Relaxed structures from a DFT study of cyclo[C(CH3)CH2CHCHCHCH] adsorbed on Mo(110)

They can include metastable forms and reference structures, such as a clean host or a free molecule. Learned potentials proposed many of the starting structures, and made any amorphous part.

A slab (C7H9Mo64), relaxed in rev-vdW-DF2 with the first 32 atoms held:
80
Lattice="10.9074 0 0 -3.6358 10.2836 0 0 0 25" pbc="T T F"
Mo 0 0 6
Mo 2.727 0 6
Mo 5.454 0 6
Mo 8.181 0 6
Mo -0.909 2.571 6
Mo 1.818 2.571 6
Mo 4.545 2.571 6
Mo 7.272 2.571 6
Mo -1.818 5.142 6
Mo 0.909 5.142 6
Mo 3.636 5.142 6
Mo 6.363 5.142 6
Mo -2.727 7.713 6
Mo 0 7.713 6
Mo 2.727 7.713 6
Mo 5.454 7.713 6
Mo 0.909 1.285 8.226
Mo 3.636 1.285 8.226
Mo 6.363 1.285 8.226
Mo 9.089 1.285 8.226
Mo 0 3.856 8.226
Mo 2.727 3.856 8.226
Mo 5.454 3.856 8.226
Mo 8.181 3.856 8.226
Mo -0.909 6.427 8.226
Mo 1.818 6.427 8.226
Mo 4.545 6.427 8.226
Mo 7.272 6.427 8.226
Mo -1.818 8.998 8.226
Mo 0.909 8.998 8.226
Mo 3.636 8.998 8.226
Mo 6.363 8.998 8.226
Mo 2.727 0 10.45
Mo 8.191 0.005 10.455
Mo -0.908 2.572 10.473
Mo 1.821 2.572 10.476
Mo 4.546 2.567 10.456
Mo 7.275 2.569 10.455
Mo -1.814 5.142 10.457
Mo 0.906 5.132 10.451
Mo 6.354 5.149 10.46
Mo 3.629 5.15 10.465
Mo -2.725 7.716 10.456
Mo 0.009 7.704 10.465
Mo 2.733 7.711 10.453
Mo 5.443 7.722 10.473
Mo 1.83 10.278 10.467
Mo 7.27 10.28 10.475
Mo 0.92 1.285 12.604
Mo 3.646 1.288 12.607
Mo 6.37 1.302 12.6
Mo 9.086 1.312 12.59
Mo 2.724 3.839 12.608
Mo 5.478 3.823 12.576
Mo -0.012 3.858 12.597
Mo 8.181 3.858 12.617
Mo -0.921 6.42 12.6
Mo 7.31 6.407 12.571
Mo -1.8 8.994 12.594
Mo 0.845 9.048 12.612
Mo 6.372 8.999 12.629
Mo 1.832 6.429 12.67
Mo 4.564 6.399 12.701
Mo 3.641 8.995 12.683
H 5.251 6.098 14.534
C 3.009 6.013 14.719
C 1.957 8.249 14.668
H 6.623 8.527 14.809
C 1.817 6.818 14.854
C 4.435 8.149 14.852
H 1.052 8.858 14.896
C 3.223 8.91 14.901
H 2.929 4.982 15.094
C 4.344 6.652 15.056
H 0.923 6.417 15.334
H 3.231 9.92 15.317
C 5.692 8.777 15.398
H 5.608 9.869 15.477
H 4.654 6.378 16.088
H 5.939 8.372 16.399

A slab (C7H9Mo64), relaxed in rev-vdW-DF2 with the first 32 atoms held:
80
Lattice="10.9074 0 0 -3.6358 10.2836 0 0 0 25" pbc="T T F"
Mo 0 0 6
Mo 2.727 0 6
Mo 5.454 0 6
Mo 8.181 0 6
Mo -0.909 2.571 6
Mo 1.818 2.571 6
Mo 4.545 2.571 6
Mo 7.272 2.571 6
Mo -1.818 5.142 6
Mo 0.909 5.142 6
Mo 3.636 5.142 6
Mo 6.363 5.142 6
Mo -2.727 7.713 6
Mo 0 7.713 6
Mo 2.727 7.713 6
Mo 5.454 7.713 6
Mo 0.909 1.285 8.226
Mo 3.636 1.285 8.226
Mo 6.363 1.285 8.226
Mo 9.089 1.285 8.226
Mo 0 3.856 8.226
Mo 2.727 3.856 8.226
Mo 5.454 3.856 8.226
Mo 8.181 3.856 8.226
Mo -0.909 6.427 8.226
Mo 1.818 6.427 8.226
Mo 4.545 6.427 8.226
Mo 7.272 6.427 8.226
Mo -1.818 8.998 8.226
Mo 0.909 8.998 8.226
Mo 3.636 8.998 8.226
Mo 6.363 8.998 8.226
Mo 0.02 0.006 10.466
Mo 2.728 0.018 10.452
Mo 5.457 0 10.451
Mo -0.897 2.567 10.465
Mo 1.823 2.573 10.469
Mo 4.548 2.568 10.474
Mo 7.275 2.572 10.454
Mo 0.909 5.146 10.456
Mo 3.634 5.138 10.473
Mo 6.367 5.135 10.475
Mo 9.088 5.141 10.452
Mo -0.019 7.725 10.471
Mo 2.726 7.713 10.452
Mo 5.451 7.7 10.451
Mo 8.163 7.713 10.462
Mo 4.561 10.275 10.465
Mo 3.678 1.282 12.612
Mo 6.385 1.279 12.595
Mo 9.037 1.286 12.606
Mo 8.194 3.839 12.609
Mo -0.007 3.887 12.576
Mo 2.733 3.884 12.595
Mo 5.467 3.858 12.611
Mo -0.885 6.405 12.599
Mo 1.825 6.415 12.614
Mo 4.535 6.43 12.588
Mo 7.294 6.406 12.601
Mo 0.95 8.973 12.583
Mo 3.607 8.983 12.592
Mo 0.957 1.277 12.668
Mo -1.783 8.98 12.737
Mo 6.363 8.993 12.699
H 0.631 2.027 14.509
C 10.124 0.317 14.562
C 1.751 0.118 14.777
C 7.529 8.375 14.83
H 9.233 0.922 14.859
H 3.383 1.621 14.927
C -2.047 8.957 14.915
C 6.346 9.184 14.882
C 0.52 0.967 14.993
H 7.44 7.325 15.147
H 5.428 8.791 15.321
C 3.015 0.679 15.404
H -1.272 8.396 15.443
H 0.197 10.229 15.397
H 0.467 1.316 16.046
H 2.827 0.971 16.455

A slab (C7H9Mo64), relaxed in rev-vdW-DF2 with the first 32 atoms held:
80
Lattice="10.9074 0 0 -3.6358 10.2836 0 0 0 25" pbc="T T F"
Mo 0 0 6
Mo 2.727 0 6
Mo 5.454 0 6
Mo 8.181 0 6
Mo -0.909 2.571 6
Mo 1.818 2.571 6
Mo 4.545 2.571 6
Mo 7.272 2.571 6
Mo -1.818 5.142 6
Mo 0.909 5.142 6
Mo 3.636 5.142 6
Mo 6.363 5.142 6
Mo -2.727 7.713 6
Mo 0 7.713 6
Mo 2.727 7.713 6
Mo 5.454 7.713 6
Mo 0.909 1.285 8.226
Mo 3.636 1.285 8.226
Mo 6.363 1.285 8.226
Mo 9.089 1.285 8.226
Mo 0 3.856 8.226
Mo 2.727 3.856 8.226
Mo 5.454 3.856 8.226
Mo 8.181 3.856 8.226
Mo -0.909 6.427 8.226
Mo 1.818 6.427 8.226
Mo 4.545 6.427 8.226
Mo 7.272 6.427 8.226
Mo -1.818 8.998 8.226
Mo 0.909 8.998 8.226
Mo 3.636 8.998 8.226
Mo 6.363 8.998 8.226
Mo 0.908 5.162 10.445
Mo 2.727 0 10.459
Mo 10.906 0 10.451
Mo 1.801 2.582 10.468
Mo 4.547 2.572 10.455
Mo 7.269 2.561 10.455
Mo 9.975 2.569 10.456
Mo 3.64 5.141 10.453
Mo 6.385 5.131 10.475
Mo -1.813 5.152 10.476
Mo -2.714 7.705 10.465
Mo 0.005 7.715 10.466
Mo 2.729 7.711 10.471
Mo 5.463 7.707 10.459
Mo 1.818 10.28 10.472
Mo 4.547 10.28 10.469
Mo 0.936 1.262 12.593
Mo 3.644 1.272 12.618
Mo 6.358 1.283 12.598
Mo 9.102 1.27 12.596
Mo 2.769 3.834 12.585
Mo 5.423 3.824 12.587
Mo 1.848 6.408 12.611
Mo 4.522 6.415 12.577
Mo -1.818 9.036 12.574
Mo 0.925 9.022 12.6
Mo 3.643 8.994 12.618
Mo 6.373 8.998 12.576
Mo 0.03 3.837 12.709
Mo 8.183 3.836 12.725
Mo 7.261 6.399 12.668
Mo -0.852 6.452 12.658
H 6.543 6.923 14.489
H -1.241 7.204 14.52
C -0.029 5.343 14.638
C 8.315 5.474 14.728
C 9.498 3.272 14.841
C -0.097 3.892 14.868
C 8.283 4.028 14.929
H 0.903 5.792 15.022
C -1.257 6.148 15.011
H 9.449 2.22 15.153
C 7.123 6.242 15.233
H 0.71 3.391 15.408
H 7.408 3.569 15.393
H 6.343 5.58 15.634
H 7.413 6.987 15.993
H -1.191 6.474 16.071

A slab (C7H9Mo64), relaxed in rev-vdW-DF2 with the first 32 atoms held:
80
Lattice="10.9074 0 0 -3.6358 10.2836 0 0 0 25" pbc="T T F"
Mo 0 0 6
Mo 2.727 0 6
Mo 5.454 0 6
Mo 8.181 0 6
Mo -0.909 2.571 6
Mo 1.818 2.571 6
Mo 4.545 2.571 6
Mo 7.272 2.571 6
Mo -1.818 5.142 6
Mo 0.909 5.142 6
Mo 3.636 5.142 6
Mo 6.363 5.142 6
Mo -2.727 7.713 6
Mo 0 7.713 6
Mo 2.727 7.713 6
Mo 5.454 7.713 6
Mo 0.909 1.285 8.226
Mo 3.636 1.285 8.226
Mo 6.363 1.285 8.226
Mo 9.089 1.285 8.226
Mo 0 3.856 8.226
Mo 2.727 3.856 8.226
Mo 5.454 3.856 8.226
Mo 8.181 3.856 8.226
Mo -0.909 6.427 8.226
Mo 1.818 6.427 8.226
Mo 4.545 6.427 8.226
Mo 7.272 6.427 8.226
Mo -1.818 8.998 8.226
Mo 0.909 8.998 8.226
Mo 3.636 8.998 8.226
Mo 6.363 8.998 8.226
Mo 2.728 0 10.45
Mo 8.191 0.005 10.454
Mo -0.908 2.573 10.473
Mo 1.822 2.571 10.476
Mo 4.546 2.567 10.456
Mo 7.275 2.569 10.455
Mo -1.814 5.142 10.457
Mo 0.906 5.132 10.452
Mo 6.354 5.149 10.46
Mo 3.628 5.151 10.466
Mo -2.724 7.716 10.456
Mo 0.01 7.704 10.465
Mo 2.733 7.712 10.453
Mo 5.443 7.722 10.472
Mo 1.83 10.279 10.467
Mo 7.27 10.28 10.475
Mo 0.921 1.285 12.604
Mo 3.646 1.288 12.607
Mo 6.369 1.3 12.6
Mo 9.086 1.312 12.59
Mo 2.725 3.84 12.607
Mo 5.478 3.822 12.575
Mo -0.011 3.859 12.597
Mo 8.181 3.858 12.617
Mo -0.922 6.419 12.599
Mo 7.309 6.408 12.571
Mo -1.8 8.994 12.594
Mo 0.843 9.045 12.613
Mo 6.374 9 12.628
Mo 1.831 6.432 12.673
Mo 4.564 6.401 12.701
Mo 3.644 8.995 12.679
H 5.248 6.098 14.536
C 3.007 6.002 14.718
C 1.941 8.229 14.671
C 4.422 8.145 14.85
H 6.607 8.524 14.823
C 1.811 6.799 14.86
H 1.033 8.833 14.9
C 3.205 8.899 14.896
H 2.934 4.968 15.087
C 4.339 6.647 15.056
H 0.917 6.389 15.333
H 3.206 9.908 15.315
C 5.674 8.778 15.404
H 5.588 9.871 15.473
H 4.647 6.377 16.089
H 5.911 8.381 16.41

A slab (C7H9Mo64), relaxed in rev-vdW-DF2 with the first 32 atoms held:
80
Lattice="10.9074 0 0 -3.6358 10.2836 0 0 0 25" pbc="T T F"
Mo 0 0 6
Mo 2.727 0 6
Mo 5.454 0 6
Mo 8.181 0 6
Mo -0.909 2.571 6
Mo 1.818 2.571 6
Mo 4.545 2.571 6
Mo 7.272 2.571 6
Mo -1.818 5.142 6
Mo 0.909 5.142 6
Mo 3.636 5.142 6
Mo 6.363 5.142 6
Mo -2.727 7.713 6
Mo 0 7.713 6
Mo 2.727 7.713 6
Mo 5.454 7.713 6
Mo 0.909 1.285 8.226
Mo 3.636 1.285 8.226
Mo 6.363 1.285 8.226
Mo 9.089 1.285 8.226
Mo 0 3.856 8.226
Mo 2.727 3.856 8.226
Mo 5.454 3.856 8.226
Mo 8.181 3.856 8.226
Mo -0.909 6.427 8.226
Mo 1.818 6.427 8.226
Mo 4.545 6.427 8.226
Mo 7.272 6.427 8.226
Mo -1.818 8.998 8.226
Mo 0.909 8.998 8.226
Mo 3.636 8.998 8.226
Mo 6.363 8.998 8.226
Mo 7.287 2.591 10.437
Mo -0.016 7.694 10.438
Mo 8.179 0.013 10.454
Mo -0.903 2.564 10.471
Mo 1.83 2.563 10.466
Mo 4.555 2.56 10.471
Mo -1.816 5.139 10.47
Mo 0.916 5.138 10.468
Mo 3.635 5.139 10.456
Mo 6.358 5.148 10.466
Mo 2.715 7.708 10.456
Mo 5.43 7.729 10.476
Mo 8.173 7.717 10.464
Mo -3.632 10.282 10.457
Mo -0.897 10.275 10.473
Mo 1.83 10.281 10.461
Mo 0.912 1.285 12.606
Mo 6.359 1.286 12.622
Mo 9.115 1.279 12.598
Mo 0.01 3.846 12.611
Mo 2.734 3.853 12.608
Mo 5.452 3.889 12.599
Mo 8.177 3.867 12.584
Mo -0.927 6.405 12.57
Mo 1.833 6.404 12.607
Mo 4.541 6.419 12.593
Mo 7.273 6.419 12.611
Mo -1.856 8.994 12.616
Mo 0.883 8.978 12.6
Mo 6.362 8.999 12.591
Mo 3.607 1.307 12.659
Mo 3.621 9.014 12.769
C 6.966 0.335 14.849
H 3.592 1.212 14.796
C 5.804 1.202 14.799
C 1.875 8.603 14.827
C 0.665 9.407 14.817
C 3.194 9.187 14.953
H 1.779 7.553 15.136
H -1.507 9.233 15.066
C 4.472 0.591 15.18
H 7.919 0.764 15.178
H 5.976 2.193 15.237
H -0.603 7.699 15.308
H 3.992 8.606 15.423
C -0.561 8.789 15.459
H 4.303 0.712 16.276
H -0.582 8.986 16.55
